Relaxed point defects in InP (P42/mnm)

Each is one defect in a periodic cell, named by the atoms that it adds and removes. Nearby atoms may have rearranged, and its site needn't be the most stable one. Unless it was free, the lattice is the bulk crystal's, which may come from another functional.

One interstitial H atom (HIn24P24, charge +1), loosely relaxed in r2SCAN+rVV10:
49
Lattice="7.1689 7.1689 0 -7.1689 7.1689 0 0 0 12.5352" pbc="T T T"
In -2.123 2.528 0.002
H 3.852 6.865 -0.001
In -2.258 9.051 0.004
P -4.757 9.212 -0.001
P -1.117 1.53 2.109
P 1.113 5.654 2.075
In -1.442 6.033 2.128
In -5.748 8.229 2.142
In 1.487 8.221 2.073
P -1.092 8.636 2.145
P 1.089 12.838 2.086
In 5.721 6.131 2.159
In -2.146 2.513 4.2
In 2.105 4.656 4.184
P -2.508 5.071 4.196
P 4.669 5.064 4.185
P 2.46 9.245 4.173
P -4.715 9.262 4.193
In -2.168 9.674 4.21
In 2.101 11.809 4.174
P -1.13 1.474 6.269
P 1.087 5.675 6.261
In -1.476 6.099 6.265
In 5.697 6.083 6.263
In -5.738 8.224 6.268
In 1.451 8.233 6.264
P -1.115 8.659 6.269
P 1.088 12.831 6.259
In -2.148 2.512 8.338
In 2.109 4.658 8.335
P -2.512 5.068 8.332
P 4.674 5.065 8.344
P -4.712 9.263 8.338
In -2.163 9.675 8.332
In 2.095 11.809 8.343
P 2.457 9.246 8.356
P -1.113 1.536 10.429
P 1.112 5.653 10.443
In -1.444 6.032 10.396
In 5.722 6.139 10.368
In -5.744 8.23 10.39
P -1.093 8.635 10.395
P 1.09 12.84 10.435
In 1.485 8.221 10.459
In 2.074 4.581 12.527
P -2.473 5.104 12.531
P 4.458 5.605 12.53
P 2.472 9.287 12.533
In 2.126 11.854 12.527

One interstitial H atom (HIn24P24, charge -1), relaxed in r2SCAN+rVV10:
49
Lattice="7.1689 7.1689 0 -7.1689 7.1689 0 0 0 12.5352" pbc="T T T"
P 4.641 5.129 0.001
P 2.503 9.225 0.003
In -2.183 9.727 0
In -2.091 2.463 0.064
In 2.066 4.727 0.06
P -0.941 1.475 2.088
P 0.917 5.716 2.087
In 5.687 6.131 2.087
In -1.831 6.374 2.089
H -3.594 7.178 2.095
In -5.351 7.981 2.09
In 1.458 8.229 2.091
P -1.05 8.845 2.092
P 1.025 12.683 2.085
In -2.092 2.459 4.118
In 2.064 4.731 4.115
P -2.453 5.026 4.179
P 4.64 5.132 4.176
P 2.503 9.226 4.179
P -4.741 9.33 4.185
In -2.187 9.729 4.185
In 2.16 11.796 4.177
P -1.135 8.656 6.245
P 1.109 12.869 6.239
P -1.14 1.498 6.28
P 1.113 5.694 6.279
In -1.456 6.074 6.253
In 5.705 6.099 6.262
In -5.74 8.283 6.257
In 1.436 8.262 6.266
In -2.177 2.519 8.358
In 2.148 4.671 8.356
P 4.718 5.048 8.356
P -2.484 5.093 8.354
P -4.71 9.266 8.358
P 2.423 9.309 8.356
In -2.137 9.636 8.36
In 2.114 11.889 8.352
P -1.138 1.497 10.436
P 1.111 5.692 10.436
In 5.705 6.098 10.448
In -1.456 6.075 10.458
In -5.739 8.28 10.459
In 1.441 8.259 10.451
P -1.131 8.655 10.473
P 1.109 12.868 10.469
P -2.455 5.032 12.532
P -4.739 9.328 12.533
In 2.16 11.795 12.529

One interstitial H atom (HIn24P24, atomic moments summing to 0.5 μB), relaxed in r2SCAN+rVV10:
49
Lattice="7.1689 7.1689 0 -7.1689 7.1689 0 0 0 12.5352" pbc="T T T"
In -2.18 2.48 0.002
P -4.636 9.226 0.001
P 2.405 9.285 0.001
In -2.031 9.635 0
P -1.116 1.527 2.103
P 1.104 5.642 2.078
In -1.46 6.008 2.098
In 5.728 6.127 2.135
In 1.413 8.223 2.093
In -5.727 8.274 2.088
P -1.138 8.557 2.132
P 1.101 12.866 2.084
In -2.158 2.482 4.198
In 2.126 4.651 4.173
P -2.495 5.04 4.191
P 4.695 5.027 4.166
P 2.447 9.248 4.172
P -4.719 9.251 4.193
In -2.154 9.62 4.182
In 2.111 11.819 4.168
P -1.148 1.435 6.269
P 1.115 5.674 6.26
In 5.708 6.032 6.261
In -1.454 6.06 6.26
In -5.752 8.232 6.27
In 1.431 8.248 6.269
P -1.133 8.626 6.267
P 1.101 12.831 6.261
In -2.16 2.476 8.343
In 2.128 4.654 8.347
P -2.495 5.033 8.328
P -4.718 9.255 8.343
P 4.699 5.029 8.358
P 2.445 9.246 8.366
In -2.153 9.622 8.353
In 2.111 11.817 8.352
P -1.114 1.526 10.436
P 1.104 5.641 10.444
In -1.46 6.006 10.416
In 5.729 6.126 10.389
In 1.411 8.222 10.446
In -5.723 8.274 10.449
P -1.14 8.556 10.402
P 1.102 12.866 10.439
In 2.05 4.555 12.528
P -2.489 5.046 12.527
P 4.428 5.638 12.53
H 3.816 6.946 12.532
In 2.106 11.848 12.528
